Relaxed surfaces of BRhIr5ScSn (Imm2)

Miller indices refer to the conventional cell with roughly a = 5.7 Å, b = 5.7 Å, c = 8.0 Å. A slab's termination, or an adsorbate's site, needn't be the most stable one. Unless it was free, the lattice is the bulk crystal's, which may come from another functional.

A (011) slab (3 B, 15 Ir, 3 Rh, 3 Sc and 3 Sn atoms), relaxed in r2SCAN with the first 9 atoms held:
27
Lattice="5.6774 0 0 -2.8387 4.9204 0 0 0 26.5722" pbc="T T F"
Ir 1.375 0.791 12.094
Ir 4.303 0.791 12.094
Sc 0 3.277 12.129
Ir 2.839 3.334 12.088
B 2.839 1.639 13.286
Ir -1.375 2.48 14.484
Ir 1.375 2.48 14.484
Rh 0 4.869 14.481
Sn 2.839 4.91 14.452
Sc 0 0.006 7.382
Ir 2.839 0.141 7.582
Ir 1.525 2.411 7.569
Ir 4.152 2.411 7.569
B 0 3.286 8.607
Rh 0 1.585 9.849
Ir -1.472 4.13 9.846
Ir 1.472 4.13 9.846
Sn 2.839 1.639 9.879
Ir 0 1.707 16.714
Ir -1.364 4.067 16.716
Ir 1.364 4.067 16.716
Sc 2.839 1.644 16.763
B 2.839 4.914 17.933
Ir 1.515 0.871 18.989
Ir 4.163 0.871 18.989
Rh 2.839 3.205 19.034
Sn 0 3.261 19.231

A (101) slab (3 B, 15 Ir, 3 Rh, 3 Sc and 3 Sn atoms), relaxed in r2SCAN with the first 9 atoms held:
27
Lattice="5.6801 0 0 2.84 4.9197 0 0 0 26.5698" pbc="T T F"
Ir 5.68 1.59 12.087
Sn 2.84 1.653 12.132
Ir 4.217 4.133 12.091
Ir 7.144 4.133 12.091
B 5.68 3.285 13.285
Sc 5.68 0.009 14.446
Rh 2.84 0.056 14.479
Ir 1.463 2.444 14.483
Ir 4.217 2.444 14.483
Sn 2.84 4.911 7.339
Ir 4.348 2.504 7.566
Ir 7.012 2.504 7.566
Ir 5.68 4.808 7.581
B 2.84 1.645 8.636
Sc 5.68 3.284 9.812
Ir 1.364 0.793 9.856
Ir 4.316 0.793 9.856
Rh 2.84 3.342 9.864
Ir 1.47 0.864 16.727
Ir 4.21 0.864 16.727
Ir 2.84 3.223 16.718
Sn 5.68 3.282 16.701
B 5.68 0.002 17.962
Rh 5.68 1.734 19.025
Ir 4.37 4.031 18.983
Ir 6.99 4.031 18.983
Sc 2.84 1.639 19.153

A (112) slab (4 B, 20 Ir, 4 Rh, 4 Sc and 4 Sn atoms), relaxed in r2SCAN with the first 14 atoms held:
36
Lattice="5.6806 0 0 0.0027 8.031 0 0 0 26.1765" pbc="T T F"
B 5.679 0.002 11.667
Sn 2.832 2.01 11.675
Ir 5.676 2.072 11.669
Sc 2.839 6.025 11.669
Ir 5.679 5.963 11.671
Ir 1.372 4.019 13.046
Ir 4.306 4.018 13.04
Ir 1.459 0.001 13.134
Rh 4.214 0.002 13.131
Ir 2.835 1.948 14.511
Sc 5.676 2.011 14.509
B 2.838 4.018 14.507
Sn 5.672 6.026 14.515
Ir 2.835 6.088 14.51
Ir 1.491 0.011 7.736
Rh 4.314 8.011 7.673
B 2.851 3.974 8.707
Ir 2.833 1.966 8.841
Sn 5.656 5.945 8.815
Sc 5.666 2.017 8.862
Ir 2.807 6.025 8.862
Ir 4.219 0 10.241
Rh 1.388 4.027 10.234
Ir 4.278 4.026 10.235
Ir 1.479 0.009 10.269
Ir 1.436 0.009 15.932
Ir 4.222 0.01 15.942
Rh 1.358 4.028 15.903
Ir 4.299 4.022 15.916
Ir 5.678 2.012 17.322
Sc 2.837 6.046 17.323
Sn 2.824 1.914 17.37
Ir 5.676 5.967 17.362
B 5.665 7.986 17.462
Ir 1.415 4.014 18.455
Ir 4.236 4.006 18.451

A (010) slab (4 B, 20 Ir, 4 Rh, 4 Sc and 4 Sn atoms), relaxed in r2SCAN:
36
Lattice="5.6774 0 0 0 8.0361 0 0 0 26.1733" pbc="T T F"
Ir 1.398 8.028 7.742
Ir 4.279 8.028 7.742
B 2.839 4.082 8.72
Rh 2.839 2.025 8.836
Sn 0 2.082 8.806
Sc 0 6.007 8.84
Ir 2.839 6.092 8.836
Ir 1.386 3.999 10.204
Ir 4.292 3.999 10.204
Ir 1.47 8.005 10.293
Ir 4.207 8.005 10.293
Ir 0 2.062 11.635
Rh 0 5.951 11.642
Sc 2.839 2.018 11.65
Sn 2.839 5.977 11.66
B 0 8.023 11.733
Ir 1.366 4.016 13.003
Ir 4.312 4.016 13.003
Ir 1.473 8.034 13.171
Ir 4.204 8.034 13.171
B 2.839 4.005 14.441
Rh 2.839 1.933 14.532
Sn 0 1.959 14.513
Sc 0 6.036 14.523
Ir 2.839 6.08 14.539
Ir 1.368 3.987 15.88
Ir 4.309 3.987 15.88
Ir 1.453 8.017 15.969
Ir 4.224 8.017 15.969
Sc 2.839 1.989 17.333
Ir 0 2.074 17.337
Rh 0 6.043 17.338
Sn 2.839 6.1 17.368
B 0 0.064 17.453
Ir 1.44 4.01 18.431
Ir 4.237 4.01 18.431
